Relaxed structures from a DFT study of the aqueous oxidation of the Ge-Si bond of GeH2(SiH3)-SiH3 (a cluster model of SiGe) by HO2⁻; no further explicit waters, multistep oxidation

They can include metastable forms and fragments. Learned potentials proposed many of the starting structures.

The reactants' complex (1 Ge, 9 H, 2 O and 2 Si atoms, charge -1, singlet), relaxed in B3LYP-D4 in a continuum of water:
14
pbc="F F F"
Si 2.074 -0.093 0.358
Ge 0.546 -0.887 -1.299
Si -1.626 0.098 -1.161
O -1.146 0.661 2.866
O -0.759 1.94 2.22
H 1.607 -0.463 1.718
H 3.415 -0.699 0.141
H 2.209 1.384 0.277
H 0.412 -2.422 -1.167
H 1.133 -0.604 -2.701
H -2.517 -0.466 -2.21
H -2.239 -0.184 0.164
H -1.547 1.569 -1.349
H -1.562 0.166 2.141

The products' complex (1 Ge, 9 H, 2 O and 2 Si atoms, charge -1, singlet), relaxed in B3LYP-D4 in a continuum of water:
14
pbc="F F F"
Si 1.301 -0.627 1.369
Ge 0.978 -1.5 -0.839
Si -1.513 1.849 -0.233
O -1.978 0.344 0.056
O -0.791 -1.556 -1.229
H 0.335 -1.249 2.311
H 2.681 -0.945 1.828
H 1.128 0.847 1.397
H 1.687 -0.642 -1.915
H 1.462 -2.961 -0.973
H -1.233 2.648 1.007
H -2.525 2.66 -0.993
H -0.254 1.937 -1.048
H -1.278 -0.803 -0.739

An intermediate (1 Ge, 9 H, 2 O and 2 Si atoms, charge -1, singlet), relaxed in B3LYP-D4 in a continuum of water:
14
pbc="F F F"
Si 1.98 -0.294 0.653
Ge 0.578 -2.006 -0.348
Si -1.689 1.811 -0.027
O -1.595 0.768 -1.353
O -2.237 -0.48 -0.956
H 1.515 0.078 2.028
H 3.448 -0.557 0.82
H 1.92 0.991 -0.117
H 1.608 -2.4 -1.501
H 1.009 -3.169 0.652
H -3.107 2.064 0.316
H -1.024 3.034 -0.529
H -0.979 1.236 1.136
H -1.426 -1.075 -0.775

An intermediate (1 Ge, 9 H, 2 O and 2 Si atoms, charge -1, singlet), relaxed in B3LYP-D4 in a continuum of water:
14
pbc="F F F"
Si -0.942 -2.584 0.099
Ge -0.334 -0.637 1.385
Si 0.614 1.378 0.022
O 1.278 2.88 -0.779
O 1.366 2.698 -2.226
H 0.225 -3.119 -0.666
H -1.488 -3.748 0.862
H -1.979 -2.258 -0.928
H -1.653 -0.415 2.224
H 0.581 -1.29 2.492
H -0.661 1.397 -0.752
H 0.782 2.142 1.295
H 1.686 0.478 -0.489
H 0.526 3.078 -2.539
